Relaxed structures from a DFT study of interstitial Cu in HfO2 (P21/c)

They can include metastable forms, forms that only their symmetry keeps from distorting, and reference structures, such as a clean host or a free molecule. Many lattices were held, and may come from another functional. Learned potentials proposed many of the starting structures, and made any amorphous part.

A supercell with the defect (1 Cu, 48 Hf and 96 O atoms, charge +3), relaxed in r2SCAN:
145
Lattice="-4.2489 10.3633 -5.2169 4.2489 10.3633 5.2169 11.0918 -5.1816 -5.2374" pbc="T T T"
Hf 7.738 5.389 -8.965
O 6.185 6.51 -7.976
O 6.659 9.023 -7.758
O 6.671 3.85 -7.746
O 8.491 6.033 -7.06
O 8.456 0.855 -7.024
O 3.364 6.072 -6.955
O 8.477 11.227 -7.029
Hf 5.097 4.966 -6.773
Hf 5.101 10.183 -6.786
Hf 7.376 7.561 -6.387
Hf 7.292 2.378 -6.326
Hf 2.181 7.608 -6.318
O 9.072 8.617 -6.066
O 9.007 -1.761 -6.045
O 9.037 3.436 -6.034
O 3.913 3.478 -6.021
O -1.183 8.624 -6.024
O 3.947 8.653 -6.007
O 10.849 -3.937 -5.368
O 5.776 6.463 -5.388
O 10.858 11.622 -5.352
O 10.732 1.201 -5.277
O 5.719 1.266 -5.342
O 0.695 6.431 -5.297
O 10.849 6.415 -5.343
O 0.609 11.628 -5.325
O 5.741 11.631 -5.328
O 6.338 9.163 -5.191
O 6.221 3.949 -5.125
O 1.123 9.107 -5.088
O 7.998 1.746 -4.401
O 8.033 6.928 -4.434
O 2.962 12.009 -4.423
O -2.175 12.095 -4.423
O 8.063 12.124 -4.423
O 2.984 6.97 -4.264
Hf 4.936 7.999 -4.293
Hf 9.757 -2.392 -4.154
Hf 9.788 13.185 -4.155
Hf 4.657 2.807 -4.143
Hf 9.694 2.802 -4.082
Hf -0.478 7.976 -4.126
Hf 9.778 7.985 -4.142
Hf -0.471 13.192 -4.134
Hf 4.663 13.167 -4.146
Hf 6.858 0.209 -3.713
Hf 11.969 0.18 -3.682
Hf 1.685 5.3 -3.707
Hf 6.896 5.396 -3.713
Hf 11.973 5.397 -3.695
Hf 1.691 10.613 -3.705
Hf 6.929 10.621 -3.714
Hf 11.971 10.574 -3.717
Hf 6.864 15.762 -3.684
O 8.592 -0.864 -3.44
O 3.458 4.34 -3.409
O 8.579 4.33 -3.409
O 3.447 9.357 -3.398
O -1.62 9.499 -3.427
O 8.614 9.509 -3.444
O 3.481 14.669 -3.425
O 8.59 14.686 -3.416
O 5.311 6.542 -2.76
O 5.299 1.335 -2.721
O 10.411 1.34 -2.71
O 0.168 6.493 -2.667
O 10.4 6.513 -2.723
O 0.188 11.699 -2.722
O 5.292 11.682 -2.725
O 10.412 11.704 -2.742
O 5.301 16.892 -2.705
Cu 2.99 7.772 -2.615
O 5.811 9.052 -2.564
O 5.791 -1.334 -2.492
O 5.79 3.846 -2.509
O 0.687 3.863 -2.507
O 10.885 3.853 -2.492
O 0.668 9.003 -2.47
O 10.907 9.023 -2.51
O 0.68 14.21 -2.51
O 5.789 14.205 -2.499
O 2.497 0.875 -1.806
O 7.618 0.862 -1.82
O 7.599 6.046 -1.804
O 12.729 6.04 -1.836
O 2.531 6.187 -1.832
O 2.52 11.204 -1.822
O 7.622 11.246 -1.818
O 2.506 16.41 -1.813
Hf 4.206 -0.208 -1.528
Hf -0.951 4.923 -1.517
Hf 4.287 4.931 -1.525
Hf 9.332 4.974 -1.504
Hf -0.917 10.149 -1.518
Hf 4.293 10.244 -1.524
Hf 9.348 10.152 -1.535
Hf -0.879 15.336 -1.518
Hf 4.22 15.327 -1.535
Hf 1.315 2.377 -1.085
Hf 6.449 2.353 -1.096
Hf 11.562 2.392 -1.097
Hf 11.531 7.541 -1.097
Hf 6.456 7.569 -1.105
Hf 1.321 12.738 -1.088
Hf 6.469 12.756 -1.09
Hf 1.333 17.921 -1.093
O 2.995 8.574 -0.967
Hf 1.042 7.545 -0.938
O 8.153 3.45 -0.808
O 3.016 3.535 -0.808
O 13.286 3.469 -0.84
O 8.145 8.66 -0.817
O 3.046 13.809 -0.822
O 4.856 6.437 -0.143
O 9.962 6.44 -0.104
O 4.884 11.634 -0.115
O 0.238 3.914 0.097
O 5.369 3.916 0.094
O 10.47 3.937 0.116
O 5.283 9.114 0.067
O 10.461 9.104 0.101
O 0.26 14.279 0.111
O 5.343 14.274 0.101
O 0.265 19.468 0.09
O 0.202 9.082 0.157
O 2.031 6.892 0.777
O 7.161 6.92 0.793
O 12.282 6.894 0.806
O 2.065 12.068 0.79
O 7.182 12.098 0.808
O 2.082 17.249 0.803
Hf 3.797 7.937 1.087
Hf 8.894 7.988 1.078
Hf 3.759 13.151 1.076
Hf 6.02 5.389 1.514
Hf 6.007 10.581 1.52
O 2.616 9.473 1.724
O 2.609 4.319 1.806
O 7.721 9.498 1.798
O 2.606 14.662 1.804
O 4.435 6.515 2.478
O 4.438 11.703 2.485
O 4.926 9.016 2.691
Hf 3.364 10.146 3.67
